Relaxed structures: P63/mmc Ti(10-11) on Pm-3m TiIr3(111)

5 cells of Ti(10-11) on 3 of TiIr3(111), with [11-2-3] along [10-1]; the film is strained by +3.7% and −4.6% in the plane and +0.3% along its normal. The learned potential PET-MAD placed the film on the substrate, for up to three pairs of terminations. DFT then relaxed up to 6 Å on each side of the interface, with the rest of the substrate held and the rest of the film rigid, and the same atoms of each slab alone.

The interface (Ir54Ti78), relaxed in r2SCAN+rVV10:
132
Lattice="5.4317 0 0 -2.7159 14.112 0 0 0 38.4" pbc="T T F"
Ir -0.001 1.583 6.984
Ir 1.342 3.908 6.984
Ir 4.091 3.908 6.985
Ir 2.715 6.287 6.984
Ir -1.374 8.612 6.984
Ir 1.375 8.612 6.985
Ir -0.001 10.991 6.984
Ir -1.341 13.316 6.985
Ir 1.342 13.316 6.984
Ti 2.719 1.567 7.082
Ti 0.003 6.271 7.082
Ti 2.719 10.975 7.082
Ti -0.005 3.139 9.1
Ti 2.711 7.843 9.1
Ti -0.005 12.547 9.1
Ir 1.356 0.784 9.156
Ir 4.077 0.782 9.156
Ir 2.717 3.139 9.155
Ir 1.361 5.486 9.156
Ir 4.072 5.488 9.156
Ir 0.001 7.843 9.155
Ir -1.355 10.19 9.156
Ir 1.356 10.192 9.156
Ir 2.717 12.547 9.155
Ti 0 0 11.375
Ir 2.716 0 11.375
Ir 1.358 2.352 11.375
Ir 4.074 2.352 11.375
Ir 0 4.704 11.375
Ti 2.716 4.704 11.375
Ir -1.358 7.056 11.375
Ir 1.358 7.056 11.375
Ti 0 9.408 11.375
Ir 2.716 9.408 11.375
Ir -1.358 11.76 11.375
Ir 1.358 11.76 11.375
Ti 2.71 1.573 13.545
Ti 2.711 10.964 13.54
Ir -0.008 1.57 13.593
Ir 1.349 3.909 13.61
Ir 4.074 3.915 13.614
Ti -0.005 6.266 13.559
Ir 2.71 6.269 13.604
Ir -1.362 8.611 13.602
Ir 1.361 8.614 13.602
Ir -0.005 10.973 13.598
Ir -1.358 13.324 13.583
Ir 1.346 13.323 13.583
Ir 1.355 0.783 15.792
Ir 4.047 0.787 15.79
Ti -0.015 3.109 15.817
Ir 2.706 3.121 15.827
Ir 1.342 5.472 15.811
Ir 4.071 5.494 15.834
Ir 0.027 7.824 15.812
Ti 2.737 7.827 15.831
Ir -1.373 10.177 15.8
Ir 1.365 10.195 15.804
Ti -0.034 12.53 15.755
Ir 2.712 12.521 15.764
Ti 2.687 14.083 17.739
Ti -0.018 9.449 17.834
Ti 2.683 4.714 17.851
Ir 1.285 11.789 18.037
Ir 1.363 2.289 18.133
Ir -0.051 4.625 18.09
Ir 1.401 7.006 18.096
Ir -1.483 11.7 18.106
Ir -0.053 14.047 18.102
Ir 3.997 2.262 18.198
Ir -1.264 7.085 18.183
Ir 2.666 9.381 18.233
Ti -0.005 2.91 20.119
Ti 0.477 5.825 20.141
Ti 2.22 11.271 20.202
Ti -0.395 12.312 20.163
Ti 2.47 1.141 20.257
Ti 1.272 8.547 20.262
Ti 2.342 14.096 20.299
Ti 3.234 6.654 20.416
Ti -1.344 9.336 20.401
Ti 2.8 3.848 20.524
Ti 4.133 1.86 22.425
Ti -0.778 4.712 22.444
Ti -0.168 7.521 22.449
Ti 0.381 10.354 22.422
Ti 0.98 13.199 22.422
Ti 1.921 5.569 22.645
Ti 1.417 2.7 22.678
Ti 2.532 8.422 22.715
Ti 3.103 11.23 22.729
Ti -1.76 13.98 22.664
Ti 2.68 0.829 24.635
Ti 3.209 3.643 24.614
Ti 3.77 6.447 24.632
Ti -1.094 9.281 24.633
Ti -0.556 12.095 24.637
Ti -0.049 1.637 24.954
Ti 0.494 4.46 24.954
Ti 1.038 7.282 24.954
Ti 1.581 10.104 24.954
Ti 2.124 12.927 24.954
Ti 1.778 2.551 26.849
Ti 2.321 5.373 26.849
Ti 2.864 8.196 26.849
Ti -2.025 11.018 26.849
Ti -1.481 13.841 26.849
Ti 3.915 0.552 27.174
Ti 4.458 3.374 27.174
Ti -0.43 6.197 27.174
Ti 0.113 9.019 27.174
Ti 0.656 11.842 27.174
Ti 0.292 1.476 29.068
Ti 0.835 4.298 29.068
Ti 1.378 7.121 29.068
Ti 1.922 9.943 29.068
Ti 2.465 12.765 29.068
Ti 2.966 2.315 29.452
Ti 3.509 5.137 29.452
Ti -1.38 7.959 29.452
Ti -0.836 10.782 29.452
Ti -0.293 13.604 29.452
Ti 4.291 0.363 31.161
Ti -0.598 3.185 31.161
Ti -0.054 6.008 31.161
Ti 0.489 8.83 31.161
Ti 1.032 11.653 31.161
Ti 1.537 1.155 31.495
Ti 2.08 3.978 31.495
Ti 2.624 6.8 31.495
Ti 3.167 9.623 31.495
Ti -1.722 12.445 31.495

The strained slab of P63/mmc Ti(10-11) alone (Ti60), relaxed in r2SCAN+rVV10:
60
Lattice="5.4317 0 0 -2.7159 14.112 0 0 0 25.6" pbc="T T F"
Ti 0.035 2.786 7.164
Ti 0.578 5.608 7.164
Ti 1.121 8.43 7.164
Ti 1.664 11.253 7.164
Ti 2.207 14.075 7.164
Ti 2.139 0.902 7.485
Ti 2.682 3.725 7.485
Ti 3.226 6.547 7.485
Ti -1.663 9.37 7.485
Ti -1.12 12.192 7.485
Ti 4.057 1.638 9.266
Ti -0.831 4.461 9.266
Ti -0.288 7.283 9.266
Ti 0.255 10.106 9.266
Ti 0.798 12.928 9.266
Ti 1.322 2.558 9.592
Ti 1.865 5.38 9.592
Ti 2.408 8.203 9.592
Ti 2.951 11.025 9.592
Ti -1.937 13.847 9.592
Ti 2.545 0.657 11.53
Ti 3.088 3.48 11.53
Ti 3.631 6.302 11.53
Ti -1.257 9.124 11.53
Ti -0.714 11.947 11.53
Ti -0.203 1.49 11.851
Ti 0.341 4.312 11.851
Ti 0.884 7.134 11.851
Ti 1.427 9.957 11.851
Ti 1.97 12.779 11.851
Ti 1.624 2.403 13.746
Ti 2.167 5.226 13.746
Ti 2.71 8.048 13.746
Ti 3.254 10.871 13.746
Ti -1.635 13.693 13.746
Ti 3.762 0.404 14.071
Ti 4.305 3.227 14.071
Ti -0.584 6.049 14.071
Ti -0.041 8.872 14.071
Ti 0.503 11.694 14.071
Ti 0.138 1.328 15.965
Ti 0.681 4.151 15.965
Ti 1.225 6.973 15.965
Ti 1.768 9.795 15.965
Ti 2.311 12.618 15.965
Ti 2.812 2.167 16.349
Ti 3.355 4.989 16.349
Ti 3.898 7.812 16.349
Ti -0.99 10.634 16.349
Ti -0.447 13.457 16.349
Ti 4.137 0.215 18.058
Ti 4.681 3.038 18.058
Ti -0.208 5.86 18.058
Ti 0.335 8.683 18.058
Ti 0.878 11.505 18.058
Ti 1.384 1.008 18.392
Ti 1.927 3.83 18.392
Ti 2.47 6.653 18.392
Ti 3.013 9.475 18.392
Ti -1.876 12.297 18.392
